Relaxed surfaces of LaCa2Ti3N6 (Pmmn)

Miller indices refer to the conventional cell with roughly a = 4.0 Å, b = 10.7 Å, c = 7.5 Å. A slab's termination, or an adsorbate's site, needn't be the most stable one. Unless it was free, the lattice is the bulk crystal's, which may come from another functional.

A (001) slab (16 Ca, 8 La, 48 N and 24 Ti atoms), relaxed in r2SCAN:
96
Lattice="4.0614 0 0 0 21.0437 0 0 0 28.3742" pbc="T T F"
Ca 1.081 9.646 6.801
La 3.112 2.66 7.694
Ca 3.112 6.357 7.741
La 3.112 13.067 7.701
N 1.081 0.884 7.849
N 1.081 4.13 7.804
Ca 3.112 16.679 7.811
N 1.081 18.425 7.845
Ca 3.111 20.071 7.795
N 1.081 7.623 7.909
N 1.081 11.706 7.884
N 1.081 14.926 7.879
Ti 1.081 0.877 9.702
Ti 1.081 4.317 9.686
Ti 1.081 7.817 9.706
Ti 1.081 11.498 9.742
Ti 1.081 14.923 9.732
Ti 1.081 18.416 9.674
N 3.112 4.287 9.884
N 3.112 0.917 9.984
N 3.112 11.582 10.015
N 3.112 14.897 9.999
N 3.112 18.417 9.967
N 3.112 7.778 10.159
N 1.081 9.678 10.502
N 1.081 16.679 10.748
N 1.081 20.166 10.72
N 1.081 2.642 10.819
N 1.081 6.012 10.766
Ti 3.112 9.69 10.866
N 1.081 13.207 10.925
Ti 3.112 2.62 11.035
Ti 3.112 6.026 11.02
Ti 3.112 16.652 11.017
Ti 3.112 20.194 10.987
Ti 3.112 13.225 11.088
N 3.112 9.653 12.744
Ca 1.081 0.896 12.933
N 3.112 2.639 12.941
N 3.112 6.132 12.908
La 1.081 7.891 12.877
Ca 1.081 11.469 12.924
N 3.112 16.692 12.909
La 1.081 18.429 12.941
N 3.112 20.154 12.871
Ca 1.081 4.358 12.964
N 3.112 13.198 13.016
Ca 1.081 14.908 13.002
N 1.081 7.917 15.224
Ca 3.112 9.628 15.238
N 1.081 0.897 15.328
La 3.112 2.629 15.328
Ca 3.112 6.179 15.3
N 1.081 11.403 15.321
Ca 3.112 16.712 15.344
N 1.081 18.435 15.314
Ca 3.112 20.151 15.303
N 1.081 4.369 15.443
La 3.112 13.166 15.354
N 1.081 14.919 15.478
Ti 1.081 7.931 17.145
Ti 1.081 0.797 17.214
Ti 1.081 11.305 17.202
Ti 1.081 18.458 17.214
Ti 1.081 4.413 17.327
N 3.112 7.945 17.34
Ti 1.081 14.942 17.362
N 3.112 18.472 17.434
N 3.112 0.781 17.479
N 3.112 11.295 17.486
N 3.112 4.399 17.674
N 3.112 14.931 17.713
N 1.081 2.535 18.078
N 1.081 13.052 18.067
N 1.081 6.28 18.167
N 1.081 16.798 18.231
N 1.081 9.563 18.305
N 1.081 20.119 18.347
Ti 3.112 2.568 18.544
Ti 3.112 6.201 18.501
Ti 3.112 13.082 18.55
Ti 3.112 9.603 18.554
Ti 3.112 16.721 18.563
Ti 3.112 20.145 18.599
N 3.112 2.376 20.335
N 3.112 6.374 20.336
N 3.112 12.886 20.338
N 3.112 9.501 20.404
N 3.112 16.894 20.398
N 3.112 20.027 20.447
Ca 1.081 1.045 20.525
Ca 1.081 11.544 20.515
La 1.081 7.839 20.574
La 1.081 18.368 20.627
Ca 3.112 4.367 21.477
Ca 3.112 14.866 21.504

A (031) slab (16 Ca, 8 La, 48 N and 24 Ti atoms), relaxed in r2SCAN:
96
Lattice="4.0614 0 0 0 24.9677 0 0 0 27.8075" pbc="T T F"
Ca 1.015 7.419 8.037
La 1.015 15.906 7.957
Ca 1.015 24.229 8.069
N 1.015 4.913 8.223
N 1.015 21.572 8.221
N 1.015 13.32 8.285
Ti 3.046 5.069 8.536
Ti 3.046 21.754 8.51
Ti 3.046 13.458 8.553
N 1.015 1.409 9.112
N 1.015 9.766 9.061
N 1.015 18.05 9.117
N 3.046 6.856 9.231
N 3.046 15.262 9.25
N 3.046 23.498 9.277
Ti 1.015 3.174 9.535
Ti 1.015 11.581 9.52
Ti 1.015 19.832 9.535
N 3.046 3.642 9.798
N 3.046 11.984 9.809
N 3.046 20.346 9.806
Ca 3.046 0.792 10.291
La 3.046 9.102 10.295
Ca 3.046 17.414 10.374
La 1.015 22.763 11.048
Ca 1.015 6.091 11.052
Ca 1.015 14.421 11.083
N 1.015 11.674 11.643
N 1.015 19.98 11.628
N 1.015 3.342 11.653
Ti 3.046 3.642 11.764
Ti 3.046 11.995 11.781
Ti 3.046 20.281 11.798
N 1.015 8.311 12.064
N 1.015 24.865 12.131
N 1.015 16.603 12.167
N 3.046 13.711 12.528
N 3.046 22.025 12.501
N 3.046 5.36 12.55
Ti 1.015 1.676 12.798
Ti 1.015 10.034 12.834
N 3.046 1.889 12.925
Ti 1.015 18.381 12.851
N 3.046 10.283 12.958
N 3.046 18.594 13
Ca 3.046 7.582 13.543
Ca 3.046 24.23 13.537
La 3.046 15.877 13.591
La 1.015 4.656 14.216
Ca 1.015 12.952 14.264
Ca 1.015 21.271 14.271
N 1.015 1.939 14.808
N 1.015 10.25 14.849
N 1.015 18.645 14.882
Ti 3.046 2.153 14.957
Ti 3.046 10.499 14.974
Ti 3.046 18.858 15.01
N 1.015 6.823 15.28
N 1.015 15.174 15.257
N 1.015 23.476 15.307
N 3.046 3.93 15.64
N 3.046 12.222 15.744
N 3.046 20.636 15.676
Ti 1.015 0.252 16.009
Ti 1.015 8.538 16.027
Ti 1.015 16.892 16.044
N 3.046 0.554 16.18
N 3.046 8.86 16.164
N 3.046 17.192 16.155
Ca 3.046 6.112 16.724
Ca 3.046 14.443 16.755
La 3.046 22.738 16.759
Ca 1.015 3.12 17.434
La 1.015 11.431 17.513
Ca 1.015 19.741 17.516
N 1.015 0.188 18.001
N 1.015 8.55 17.999
N 1.015 16.892 18.009
Ti 3.046 0.701 18.272
Ti 3.046 8.953 18.287
Ti 3.046 17.36 18.272
N 1.015 22.003 18.53
N 1.015 5.272 18.557
N 1.015 13.678 18.576
N 3.046 2.484 18.69
N 3.046 10.768 18.746
N 3.046 19.124 18.696
Ti 1.015 7.076 19.254
Ti 1.015 15.465 19.272
Ti 1.015 23.747 19.298
N 3.046 7.213 19.523
N 3.046 15.621 19.585
N 3.046 23.929 19.586
Ca 3.046 21.272 19.739
Ca 3.046 13.115 19.77
La 3.046 4.628 19.85
